Relaxed crystal structures

Ba4Sn2RuO10 (I4/mmm), relaxed in r2SCAN:
{"group": "I4/mmm", "cell": {"a": 4.092, "c": 29.841}, "sites": [["Ru", "2a", 0, 0, 0], ["Sn", "4e", 0, 0, 0.1378], ["Ba", "4e", 0, 0, 0.4337], ["Ba", "4e", 0, 0, 0.297], ["O", "4c", 0, 0.5, 0], ["O", "4e", 0, 0, 0.0677], ["O", "8g", 0, 0.5, 0.137], ["O", "4e", 0, 0, 0.2072]]}

Sr4Sn2RuO10 (P21/c), relaxed in r2SCAN:
{"group": "P2_1/c", "cell": {"a": 14.76, "b": 5.657, "c": 5.634, "beta": 101.38}, "sites": [["Ru", "2a", 0, 0, 0], ["Sn", "4e", 0.2789, -0.0001, 0.144], ["Sr", "4e", 0.1329, 1, 0.5888], ["Sr", "4e", 0.4101, -0.0061, 0.6937], ["O", "4e", 0.0151, 0.7303, 0.7775], ["O", "4e", 0.1371, 0.0555, 0.0615], ["O", "4e", 0.2624, 0.7074, 0.9284], ["O", "4e", 0.2904, 0.2914, 0.3586], ["O", "4e", 0.4213, 0.9608, 0.223]]}

Sr4Sn2MoO10 (P21/c), relaxed in r2SCAN:
{"group": "P2_1/c", "cell": {"a": 14.827, "b": 5.685, "c": 5.657, "beta": 101.58}, "sites": [["Mo", "2a", 0, 0, 0], ["Sn", "4e", 0.2804, 0.0001, 0.1418], ["Sr", "4e", 0.136, 1.0021, 0.5805], ["Sr", "4e", 0.4103, 0.9927, 0.6932], ["O", "4e", 0.011, 0.7479, 0.7565], ["O", "4e", 0.1397, 0.0486, 0.0636], ["O", "4e", 0.2647, 0.7073, 0.9269], ["O", "4e", 0.2907, 0.2923, 0.3553], ["O", "4e", 0.4219, 0.9617, 0.2225]]}

Sr4RhSn2O10 (P21/c), relaxed in r2SCAN:
{"group": "P2_1/c", "cell": {"a": 14.715, "b": 5.657, "c": 5.654, "beta": 101.14}, "sites": [["Rh", "2a", 0, 0, 0], ["Sn", "4e", 0.279, -0.0005, 0.1477], ["Sr", "4e", 0.1332, 0.9998, 0.5995], ["Sr", "4e", 0.4099, 0.9943, 0.6947], ["O", "4e", 0.0166, 0.7122, 0.802], ["O", "4e", 0.1367, 0.0576, 0.0588], ["O", "4e", 0.2621, 0.7098, 0.9293], ["O", "4e", 0.2915, 0.2878, 0.3661], ["O", "4e", 0.4214, 0.9591, 0.2247]]}

Ba3SrSn2RuO10 (Cmmm), relaxed in r2SCAN:
{"group": "Cmmm", "cell": {"a": 5.764, "b": 29.458, "c": 5.764}, "sites": [["Ru", "2b", 0.5, 0, 0], ["Ru", "2d", 0, 0, 0.5], ["Sn", "4i", 0, 0.3595, 0], ["Sn", "4j", 0, 0.1395, 0.5], ["Ba", "4i", 0, 0.0674, 0], ["Ba", "4j", 0, 0.4328, 0.5], ["Sr", "4i", 0, 0.2024, 0], ["Ba", "4j", 0, 0.2951, 0.5], ["O", "8o", 0.2505, 0, 0.2505], ["O", "4i", 0, 0.4313, 0], ["O", "4j", 0, 0.0687, 0.5], ["O", "16r", 0.2471, 0.1393, 0.2461], ["O", "4i", 0, 0.2887, 0], ["O", "4j", 0, 0.2087, 0.5]]}

Ba3Sn2RuO9 (P4/mmm), relaxed in r2SCAN:
{"group": "P4/mmm", "cell": {"a": 4.079, "c": 12.374}, "sites": [["Ru", "1a", 0, 0, 0], ["Sn", "2g", 0, 0, 0.3319], ["Ba", "2h", 0.5, 0.5, 0.1613], ["Ba", "1d", 0.5, 0.5, 0.5], ["O", "2f", 0, 0.5, 0], ["O", "2g", 0, 0, 0.1634], ["O", "4i", 0, 0.5, 0.3317], ["O", "1b", 0, 0, 0.5]]}

Ba3CaSn2RuO10 (P-1), relaxed in r2SCAN:
{"group": "P-1", "cell": {"a": 5.75, "b": 5.758, "c": 14.878, "alpha": 89.27, "beta": 78.95, "gamma": 89.57}, "sites": [["Ba", "2i", 0.0664, 0.5039, 0.8654], ["Ba", "2i", 0.2047, 0.5118, 0.5874], ["Ba", "2i", 0.4329, 0.997, 0.1364], ["Ca", "2i", 0.3353, 0.0322, 0.4074], ["Sn", "2i", 0.1402, 0.0076, 0.7151], ["Sn", "2i", 0.3603, 0.4941, 0.2811], ["Ru", "1a", 0, 0, 0], ["Ru", "1e", 0.5, 0.5, 0], ["O", "2i", 0.0656, 0.0132, 0.8612], ["O", "2i", 0.089, 0.7237, 0.2838], ["O", "2i", 0.134, 0.2141, 0.2834], ["O", "2i", 0.2457, 0.2534, 0.0011], ["O", "2i", 0.2465, 0.9968, 0.5719], ["O", "2i", 0.2543, 0.7527, 0.9971], ["O", "2i", 0.3007, 0.4476, 0.4187], ["O", "2i", 0.3689, 0.7421, 0.7263], ["O", "2i", 0.4202, 0.2302, 0.7124], ["O", "2i", 0.4264, 0.5046, 0.1389]]}

Ba3SrSn2RuO10 (P4/nmm), relaxed in r2SCAN:
{"group": "P4/nmm", "origin": 2, "cell": {"a": 4.081, "c": 29.372}, "sites": [["Ru", "2c", 0.25, 0.25, 0.1028], ["Sn", "2c", 0.25, 0.25, 0.2435], ["Sn", "2c", 0.25, 0.25, 0.3857], ["Sr", "2c", 0.25, 0.25, 0.9539], ["Ba", "2c", 0.25, 0.25, 0.8277], ["Ba", "2c", 0.25, 0.25, 0.6861], ["Ba", "2c", 0.25, 0.25, 0.5476], ["O", "2c", 0.25, 0.25, 0.0363], ["O", "2c", 0.25, 0.25, 0.1726], ["O", "2c", 0.25, 0.25, 0.3144], ["O", "2c", 0.25, 0.25, 0.4565], ["O", "4f", 0.75, 0.25, 0.1026], ["O", "4f", 0.75, 0.25, 0.2434], ["O", "4f", 0.75, 0.25, 0.3849]]}

Ba3SrSn2RuO10 (Cmc21), relaxed in r2SCAN:
{"group": "Cmc2_1", "cell": {"a": 5.87, "b": 13.284, "c": 13.565}, "sites": [["Ru", "4a", 0, 0.7507, 0.0019], ["Sn", "4a", 0, 0.6119, 0.153], ["Sn", "4a", 0, 0.8834, 0.847], ["Ba", "4a", 0, 0.9816, 0.1154], ["Ba", "4a", 0, 0.5183, 0.8868], ["Sr", "4a", 0, 0.2788, 0.1367], ["Ba", "4a", 0, 0.2177, 0.8631], ["O", "8b", 0.2539, 0.6425, 0.247], ["O", "4a", 0, 0.784, 0.1418], ["O", "4a", 0, 0.7176, 0.8593], ["O", "8b", 0.2282, 0.6401, 0.0362], ["O", "8b", 0.2279, 0.861, 0.9662], ["O", "4a", 0, 0.4623, 0.1667], ["O", "4a", 0, 0.0313, 0.8342]]}
